Relaxed point defects in Au2MgHfO4 (Pbcn)

Each is one defect in a periodic cell, named by the atoms that it adds and removes. Nearby atoms may have rearranged, and its site needn't be the most stable one. Unless it was free, the lattice is the bulk crystal's, which may come from another functional.

N in place of one O atom (Au32Hf16Mg16NO63, charge +1), loosely relaxed in r2SCAN:
128
Lattice="0 -6.3894 -11.0496 0 6.3894 -11.0496 12.268 -6.3894 0" pbc="T T T"
O 5.1 -2.396 -21.648
Mg 6.125 -3.968 -20.716
Mg 0.022 -0.752 -20.695
Au 9.306 -5.532 -19.752
O 7.082 -2.368 -19.789
O 11.394 -5.433 -19.707
O 5.138 -4.031 -18.867
O 0.996 -0.793 -18.861
Au 3.047 -0.76 -18.867
Hf 6.203 -5.5 -17.953
Mg 12.146 -5.748 -17.862
Mg 6.109 -2.414 -17.946
Hf 0.06 -2.341 -17.944
O 11.224 -7.297 -17.015
Au 9.176 -7.226 -17.004
O 11.265 -4.11 -16.98
O 7.154 -3.971 -17.012
Au 9.19 -4.028 -16.988
O 1.018 0.753 -16.157
O 5.128 -5.603 -16.142
O 1.02 -2.443 -16.104
Au 3.087 -2.413 -16.112
O 5.127 -2.382 -16.109
Au 3.071 0.77 -16.145
O 5.139 0.767 -16.127
Mg 12.232 -7.172 -15.193
Mg 6.13 -3.963 -15.184
Hf 6.121 -0.877 -15.178
Hf 0.196 2.309 -15.156
Au 9.151 -8.794 -14.269
O 11.229 -8.831 -14.308
O 7.145 -5.64 -14.277
Au 9.233 -5.587 -14.276
O 11.29 -5.523 -14.301
O 11.271 -2.48 -14.285
O 7.147 -2.373 -14.259
Au 9.198 -2.427 -14.257
O 7.139 0.766 -14.257
Au 3.079 -3.984 -13.358
O 0.996 -3.946 -13.351
O 0.98 -0.812 -13.376
Au 3.036 -0.782 -13.371
O 5.104 -7.124 -13.335
O 5.132 -4.014 -13.343
O 5.116 -0.757 -13.35
O 1.016 2.443 -13.287
Au 3.083 2.417 -13.342
Hf 12.185 -8.684 -12.475
Mg 12.261 -5.615 -12.432
Hf 6.187 -5.499 -12.435
Mg 6.129 -2.412 -12.423
Hf 12.161 -2.308 -12.416
Hf 6.123 0.89 -12.425
Au 9.191 -10.364 -11.49
O 11.269 -10.328 -11.485
O 7.114 -7.165 -11.483
Au 9.178 -7.166 -11.51
O 11.224 -7.171 -11.531
O 7.148 -3.984 -11.494
Au 9.188 -3.99 -11.48
O 11.257 -3.989 -11.468
O 7.155 -0.751 -11.515
Au 9.215 -0.769 -11.477
O 11.26 -0.775 -11.452
O 7.143 2.388 -11.508
O 1.021 -2.38 -10.727
Au 3.104 -2.365 -10.683
O 1.025 -5.583 -10.6
Au 3.072 -5.588 -10.595
O 5.137 -5.598 -10.602
O 5.151 -2.355 -10.576
O 1.018 0.773 -10.579
Au 3.072 0.768 -10.577
O 5.148 0.76 -10.576
O 0.982 3.941 -10.597
Au 3.053 3.97 -10.595
Hf 6.054 -7.261 -9.665
Mg 12.246 -7.222 -9.737
Hf 0.119 -4.002 -9.726
Mg 6.138 -3.968 -9.662
Hf 6.203 -0.874 -9.665
Hf 0.034 2.29 -9.666
Au 9.108 -8.79 -8.774
O 11.149 -8.819 -8.826
O 7.17 -5.651 -8.744
Au 9.266 -5.653 -8.727
O 11.359 -5.675 -8.692
O 11.288 -2.46 -8.718
O 7.157 -2.397 -8.722
Au 9.211 -2.429 -8.72
O 7.214 0.774 -8.736
N 1.18 -3.177 -8
O 1.138 -1.585 -8.014
Au 3.083 -3.797 -7.871
Au 3.111 -0.891 -7.852
O 5.113 -7.132 -7.809
O 5.128 -4.052 -7.826
O 5.172 -0.716 -7.84
O 1.011 2.382 -7.805
Au 3.092 2.354 -7.821
Hf 11.799 -8.793 -6.856
Hf 6.183 -5.506 -6.906
Mg 6.119 -2.421 -6.896
Mg 12.148 -5.499 -6.828
O 7.143 -7.165 -5.964
Au 9.203 -7.135 -5.972
O 11.262 -7.081 -5.982
O 7.13 -3.981 -5.961
Au 9.172 -3.958 -5.953
O 11.245 -3.923 -5.946
O 7.115 -0.78 -5.946
O 0.888 -2.41 -5.155
Au 2.984 -2.405 -5.092
O 5.055 -2.384 -5.069
O 1.004 0.814 -5.091
Au 3.056 0.791 -5.104
Mg 6.112 -3.962 -4.142
Hf 6.041 -0.878 -4.136
Mg 0.029 -0.781 -4.143
Hf 0.02 2.309 -4.118
Au 9.213 -5.608 -3.202
O 11.268 -5.585 -3.21
O 7.104 -2.358 -3.227
O 5.123 -3.998 -2.306
O 0.981 -0.85 -2.285
Au 3.032 -0.788 -2.297
Mg 6.13 -2.412 -1.377
Mg 0.009 0.778 -1.372

N in place of one O atom (Au64Hf32Mg32NO127, charge -1), relaxed in r2SCAN:
256
Lattice="-12.268 0 11.0496 12.268 0 11.0496 0 12.7788 11.0496" pbc="T T T"
O -1.013 0.801 2.287
N 1.082 2.431 3.226
Mg 0.036 0.794 4.131
Hf 0.111 4.028 4.111
Au -3.08 2.414 5.084
O -1.019 2.447 5.092
O 1.003 0.8 6.015
Au 3.052 0.785 5.988
O 5.13 0.766 5.976
O 1.001 3.964 6.03
Hf -0.02 2.312 6.896
Mg -0.028 5.602 6.892
O -5.138 0.763 7.836
Au -3.064 0.786 7.844
O -1.018 0.805 7.844
O 7.133 0.762 7.837
Au -3.092 3.982 7.843
O -1.018 7.201 7.836
O -1.023 3.953 7.857
O -7.149 2.382 8.743
Au 3.067 2.404 8.746
O 5.119 2.383 8.745
O 0.995 5.582 8.744
Au 3.044 5.601 8.738
O 0.998 8.815 8.74
O 0.994 2.43 8.751
Mg -0.006 0.776 9.668
Hf -6.146 0.883 9.671
Hf 6.131 0.886 9.669
Mg -6.144 3.972 9.669
Mg 6.127 3.969 9.67
Hf -0.001 4.076 9.666
Mg -0.01 7.163 9.67
Hf -0.003 10.468 9.665
O -5.133 2.383 10.591
Au -3.083 2.404 10.603
O -1.009 2.43 10.606
O 7.137 2.383 10.593
Au 9.195 2.402 10.594
O -5.137 5.629 10.594
Au -3.062 5.602 10.598
O -1.013 5.576 10.598
Au -3.086 8.793 10.599
O -1.012 8.818 10.598
O -11.264 0.779 11.472
Au -9.218 0.778 11.492
O -7.138 0.762 11.506
O 1.005 0.807 11.506
Au 3.053 0.785 11.504
O 5.126 0.764 11.505
O -7.141 4.003 11.506
O 1.004 3.958 11.507
Au 3.075 3.984 11.501
O 5.124 4.003 11.509
O 1.001 7.197 11.506
Au 3.049 7.174 11.504
O 5.122 7.15 11.505
O 0.997 10.34 11.499
Hf 0.002 2.311 12.431
Mg -6.13 2.418 12.435
Mg 6.139 2.418 12.432
Hf -6.143 5.505 12.43
Hf 6.137 5.501 12.433
Mg -0.004 5.611 12.431
Hf -0.004 8.7 12.432
Mg -0.012 12.009 12.424
Au 9.217 0.783 13.345
O -5.119 4.016 13.349
O -5.122 0.752 13.355
Au -3.052 0.783 13.361
O -1.004 0.81 13.358
O 7.137 0.761 13.357
Au -3.072 3.986 13.356
O -1.002 3.956 13.361
O 7.145 4.007 13.354
Au 9.204 3.986 13.359
O -5.136 7.156 13.359
Au -3.062 7.176 13.361
O -1.013 7.197 13.356
O 7.128 7.154 13.358
O -1.015 10.34 13.355
Au -3.086 10.368 13.356
Au -9.181 2.405 14.274
O -7.099 2.385 14.268
O 1.008 2.43 14.265
Au 3.082 2.406 14.266
O 5.131 2.383 14.269
Au -9.214 5.615 14.26
O -7.135 5.624 14.266
O 1.005 5.578 14.268
Au 3.055 5.6 14.263
O 5.128 5.624 14.266
O -7.147 8.774 14.269
O 0.996 8.816 14.266
Au 3.07 8.793 14.269
O 5.121 8.771 14.272
O 1.009 11.934 14.262
Au 3.058 11.986 14.258
Mg 0.002 0.774 15.193
Hf -6.132 0.89 15.192
Hf 6.144 0.885 15.192
Mg -6.126 3.967 15.193
Mg 6.141 3.973 15.193
Hf 0.001 4.075 15.196
Mg -0.005 7.165 15.193
Hf -6.143 7.271 15.193
Hf 6.134 7.271 15.196
Mg -6.139 10.36 15.194
Mg 6.129 10.361 15.193
Hf -0.018 10.472 15.192
O -5.118 2.383 16.13
Au -3.072 2.402 16.129
O -1.001 2.428 16.116
O 7.136 2.385 16.122
O -5.132 5.629 16.125
Au -3.058 5.603 16.122
O -1.008 5.576 16.117
O 7.138 5.629 16.125
Au 9.227 5.603 16.125
O 11.264 5.567 16.117
O -5.134 8.773 16.118
Au -3.085 8.792 16.125
O -1.013 8.813 16.124
O 7.133 8.775 16.121
Au 9.183 8.796 16.127
O -5.132 12.012 16.123
Au -3.055 11.997 16.118
O -1.007 11.977 16.117
O 1.006 0.805 17.028
Au 3.054 0.784 17.025
O 5.128 0.762 17.023
Au -9.194 3.986 17.041
O -7.14 4.002 17.028
O 1.006 3.958 17.024
Au 3.077 3.984 17.021
O 5.126 4.006 17.028
O -11.268 7.203 17.037
Au -9.22 7.176 17.03
O -7.144 7.154 17.028
O 1.001 7.197 17.032
Au 3.05 7.175 17.03
O 5.123 7.153 17.027
O 0.994 10.344 17.027
O -7.145 10.395 17.031
Au 3.068 10.373 17.022
O 5.119 10.395 17.03
Hf 0.004 2.31 17.959
Mg -6.139 2.417 17.957
Mg 6.127 2.417 17.956
Hf -6.145 5.503 17.955
Hf 6.131 5.507 17.955
Mg -0.002 5.608 17.961
Hf -0.006 8.699 17.955
Mg -6.14 8.806 17.956
Mg 6.125 8.809 17.956
Hf -6.138 11.896 17.956
Hf 6.126 11.898 17.951
Mg -0.006 12.005 17.961
Au -3.061 0.785 18.885
O -1.012 0.809 18.873
O -5.137 4.007 18.884
Au -3.087 3.984 18.876
O -1.016 3.954 18.861
O 7.127 4.004 18.884
O -5.138 7.152 18.886
Au -3.064 7.176 18.886
O -1.015 7.2 18.879
O 7.127 7.155 18.886
Au 9.201 7.178 18.889
O -1.011 10.345 18.886
O -5.134 10.393 18.88
Au -3.084 10.37 18.882
O 7.132 10.396 18.88
Au 9.182 10.372 18.881
O 0.996 2.438 19.783
Au 3.067 2.408 19.787
O -7.148 5.625 19.79
O 0.989 5.563 19.796
Au 3.037 5.596 19.788
O 5.117 5.628 19.787
Au -9.198 8.794 19.792
O -7.148 8.775 19.792
O 0.997 8.819 19.79
Au 3.069 8.793 19.792
O 5.118 8.775 19.793
Au -9.221 11.99 19.786
O -7.145 12.013 19.788
O 1.001 11.962 19.8
Au 3.051 11.99 19.788
O 5.124 12.016 19.789
Mg -0.02 0.784 20.728
Hf -0.059 4.061 20.736
Mg -0.002 7.157 20.717
Hf -6.146 7.272 20.719
Hf 6.12 7.271 20.718
Mg -6.14 10.36 20.718
Mg 6.126 10.361 20.717
Hf -0.009 10.464 20.722
O -1.012 2.426 21.631
O -5.142 5.626 21.643
Au -3.07 5.608 21.648
O -1.025 5.596 21.649
O -5.136 8.771 21.643
Au -3.085 8.794 21.649
O -1.012 8.819 21.646
O 7.131 8.773 21.641
O -5.136 12.014 21.645
Au -3.062 11.99 21.646
O -1.013 11.967 21.647
O 7.127 12.013 21.646
Au 9.2 11.987 21.642
O 11.246 11.953 21.633
O 1.001 3.979 22.519
Au 3.073 3.989 22.54
Au -9.197 10.373 22.548
O 0.999 7.201 22.553
Au 3.047 7.174 22.552
O 5.123 7.154 22.554
O 0.999 10.347 22.552
O -7.146 10.392 22.554
Au 3.072 10.373 22.55
O 5.121 10.396 22.556
Hf 0.1 2.309 23.549
Mg -0.011 5.604 23.487
Hf -0.005 8.693 23.482
Mg -6.143 8.806 23.482
Mg 6.126 8.807 23.48
Hf -6.141 11.894 23.483
Hf 6.132 11.896 23.482
Mg -0.003 11.999 23.482
O -1.001 3.952 24.416
Au -3.068 7.178 24.411
O -1.023 7.208 24.399
O -1.009 10.349 24.409
O -5.132 10.39 24.404
Au -3.082 10.371 24.406
O 7.132 10.392 24.406
O 1.007 5.628 25.307
O 0.995 8.819 25.317
Au 3.069 8.793 25.319
O -7.134 12.016 25.317
O 1.006 11.965 25.318
Au 3.055 11.989 25.312
O 5.128 12.017 25.316
Mg -0.029 7.144 26.248
Hf -0.003 10.462 26.243
O -1.012 8.824 27.173
O -5.127 12.007 27.177
Au -3.057 11.989 27.171
O -1.008 11.967 27.165
O 0.999 10.344 28.078
Au 3.072 10.372 28.074
Hf -0.009 8.694 29.007
Mg -0.006 12 29.004
O -1.013 10.346 29.932
O 0.998 11.967 30.837

N in place of one O atom (Au64Hf32Mg32NO127, atomic moments summing to 1 μB), relaxed in r2SCAN:
256
Lattice="-12.268 0 11.0496 12.268 0 11.0496 0 12.7788 11.0496" pbc="T T T"
O -1.018 0.797 2.288
N 1.087 2.43 3.217
Mg 0.036 0.791 4.129
Hf 0.107 4.032 4.11
Au -3.084 2.415 5.084
O -1.022 2.448 5.081
O 1.004 0.807 6.014
Au 3.05 0.791 5.979
O 5.124 0.765 5.969
O 1.002 3.959 6.023
Hf -0.039 2.31 6.893
Mg -0.029 5.603 6.89
O -5.141 0.764 7.836
Au -3.067 0.784 7.843
O -1.021 0.8 7.841
O 7.131 0.762 7.835
Au -3.096 3.983 7.842
O -1.021 7.199 7.832
O -1.027 3.955 7.851
O -7.155 2.381 8.745
O 0.992 2.429 8.741
Au 3.062 2.405 8.739
O 5.112 2.381 8.744
O 0.996 5.58 8.74
Au 3.043 5.599 8.731
O 0.996 8.815 8.738
Mg -0.005 0.775 9.665
Hf -6.146 0.883 9.67
Hf 6.129 0.885 9.668
Mg -6.148 3.971 9.669
Mg 6.123 3.969 9.668
Hf 0 4.075 9.663
Mg -0.011 7.163 9.666
Hf -0.007 10.466 9.663
O -5.134 2.383 10.59
Au -3.085 2.405 10.601
O -1.012 2.429 10.601
O 7.136 2.383 10.591
Au 9.191 2.403 10.594
O -5.138 5.626 10.593
Au -3.064 5.6 10.596
O -1.015 5.574 10.593
Au -3.088 8.792 10.597
O -1.014 8.818 10.596
O -11.264 0.785 11.476
Au -9.222 0.784 11.498
O -7.146 0.763 11.506
O 1.005 0.807 11.504
Au 3.052 0.785 11.501
O 5.122 0.762 11.503
O -7.149 4.002 11.51
O 1.003 3.957 11.503
Au 3.073 3.982 11.5
O 5.12 4.003 11.508
O 5.119 7.149 11.503
O 1.001 7.196 11.503
Au 3.048 7.172 11.501
O 0.996 10.341 11.496
Hf -0.001 2.31 12.428
Mg -6.13 2.417 12.433
Mg 6.135 2.417 12.431
Hf -6.141 5.505 12.429
Hf 6.135 5.501 12.432
Mg -0.006 5.611 12.428
Hf -0.004 8.7 12.429
Mg -0.012 12.006 12.422
Au 9.213 0.782 13.348
O -5.12 4.012 13.348
O -5.122 0.753 13.352
Au -3.052 0.783 13.358
O -1.005 0.809 13.355
O 7.135 0.76 13.356
Au -3.074 3.984 13.354
O -1.005 3.955 13.358
O 7.143 4.006 13.353
Au 9.198 3.982 13.363
O -5.137 7.153 13.358
Au -3.063 7.175 13.36
O -1.014 7.197 13.353
O 7.126 7.153 13.357
O -1.018 10.34 13.351
Au -3.089 10.367 13.355
Au -9.183 2.405 14.268
O -7.106 2.381 14.27
O 1.008 2.43 14.262
Au 3.079 2.405 14.263
O 5.127 2.382 14.269
Au -9.215 5.607 14.258
O -7.138 5.62 14.265
O 1.005 5.577 14.266
Au 3.053 5.6 14.261
O 5.124 5.623 14.265
O -7.152 8.771 14.269
O 0.995 8.818 14.264
Au 3.067 8.795 14.267
O 5.116 8.769 14.271
O 1.009 11.933 14.263
Au 3.056 11.989 14.257
Mg 0.001 0.773 15.191
Hf -6.122 0.886 15.191
Hf 6.142 0.884 15.191
Mg -6.126 3.967 15.191
Mg 6.136 3.972 15.193
Hf -0.001 4.075 15.193
Mg -0.005 7.165 15.19
Hf -6.143 7.27 15.192
Hf 6.133 7.271 15.194
Mg -6.142 10.359 15.193
Mg 6.126 10.36 15.193
Hf -0.027 10.471 15.189
O -5.118 2.384 16.129
Au -3.072 2.401 16.129
O -1.002 2.428 16.114
O 7.134 2.385 16.121
O -5.132 5.627 16.124
Au -3.059 5.602 16.121
O -1.01 5.575 16.114
O 7.137 5.628 16.125
Au 9.225 5.601 16.123
O 11.262 5.564 16.112
O -5.136 8.772 16.118
Au -3.088 8.792 16.125
O -1.016 8.812 16.123
O 7.131 8.774 16.12
Au 9.18 8.796 16.127
O -5.133 12.012 16.122
Au -3.056 11.998 16.118
O -1.008 11.981 16.116
O 1.007 0.805 17.028
Au 3.053 0.784 17.024
O 5.124 0.762 17.022
Au -9.197 3.979 17.031
O -7.147 4.001 17.026
O 1.005 3.957 17.023
Au 3.074 3.983 17.02
O 5.12 4.005 17.028
O -11.269 7.202 17.034
Au -9.222 7.177 17.029
O -7.148 7.151 17.026
O 1.001 7.196 17.03
Au 3.048 7.173 17.028
O 5.119 7.15 17.026
O 0.992 10.343 17.022
O -7.15 10.396 17.031
Au 3.065 10.371 17.021
O 5.115 10.395 17.03
Hf 0.001 2.309 17.956
Mg -6.142 2.416 17.956
Mg 6.123 2.417 17.956
Hf -6.145 5.504 17.954
Hf 6.128 5.506 17.954
Mg -0.004 5.608 17.959
Hf -0.006 8.699 17.953
Mg -6.143 8.806 17.955
Mg 6.122 8.808 17.955
Hf -6.139 11.895 17.955
Hf 6.124 11.895 17.951
Mg -0.003 12.002 17.957
Au -3.063 0.784 18.885
O -1.014 0.809 18.871
O -5.139 4.005 18.882
Au -3.089 3.982 18.875
O -1.018 3.953 18.86
O 7.125 4.003 18.883
O -5.14 7.15 18.885
Au -3.065 7.175 18.885
O -1.017 7.199 18.877
O 7.126 7.152 18.885
Au 9.199 7.175 18.887
O -1.014 10.344 18.883
O -5.135 10.394 18.879
Au -3.086 10.371 18.881
O 7.13 10.395 18.879
Au 9.18 10.371 18.881
O 0.997 2.437 19.782
Au 3.065 2.407 19.786
O -7.152 5.624 19.787
O 0.991 5.562 19.795
Au 3.036 5.592 19.789
O 5.113 5.626 19.787
Au -9.201 8.794 19.789
O -7.151 8.774 19.792
O 0.995 8.819 19.788
Au 3.067 8.793 19.791
O 5.115 8.773 19.792
Au -9.222 11.994 19.789
O -7.149 12.015 19.788
O 1.002 11.96 19.796
Au 3.049 11.992 19.783
O 5.12 12.017 19.787
Mg -0.02 0.783 20.725
Hf -0.059 4.062 20.732
Mg -0.004 7.157 20.715
Hf -6.148 7.272 20.717
Hf 6.118 7.271 20.716
Mg -6.143 10.36 20.717
Mg 6.123 10.36 20.716
Hf -0.013 10.463 20.719
O -1.015 2.426 21.628
O -5.144 5.625 21.642
Au -3.072 5.607 21.648
O -1.027 5.593 21.646
O -5.138 8.771 21.642
Au -3.087 8.794 21.648
O -1.015 8.818 21.645
O 7.129 8.771 21.64
O -5.138 12.015 21.644
Au -3.064 11.992 21.646
O -1.015 11.967 21.644
O 7.126 12.013 21.644
Au 9.199 11.987 21.643
O 11.244 11.955 21.632
O 1.001 3.974 22.519
Au 3.069 3.983 22.543
Au 3.046 7.174 22.549
O 0.999 10.345 22.549
Au -9.199 10.37 22.545
Au 3.069 10.373 22.548
O 0.998 7.2 22.552
O 5.12 7.15 22.552
O -7.149 10.393 22.554
O 5.117 10.396 22.556
Hf 0.076 2.31 23.545
Mg -0.013 5.605 23.484
Hf -0.007 8.693 23.48
Mg -6.146 8.805 23.481
Mg 6.123 8.806 23.479
Hf -6.141 11.891 23.481
Hf 6.131 11.894 23.481
Mg -0.004 11.998 23.479
O -1.006 3.954 24.415
Au -3.07 7.176 24.41
O -1.025 7.206 24.397
O -1.011 10.347 24.407
O -5.134 10.39 24.404
Au -3.085 10.369 24.404
O 7.13 10.39 24.405
O 1.007 5.625 25.304
O 0.995 8.819 25.314
Au 3.066 8.788 25.317
O -7.137 12.02 25.315
O 1.007 11.963 25.316
Au 3.054 11.988 25.31
O 5.124 12.017 25.315
Mg -0.031 7.146 26.245
Hf -0.006 10.462 26.24
O -1.015 8.823 27.171
O -5.127 12.007 27.176
Au -3.057 11.989 27.171
O -1.01 11.967 27.163
O 0.999 10.344 28.075
Au 3.07 10.373 28.073
Hf -0.011 8.694 29.004
Mg -0.007 11.999 29.002
O -1.015 10.346 29.93
O 0.999 11.967 30.838
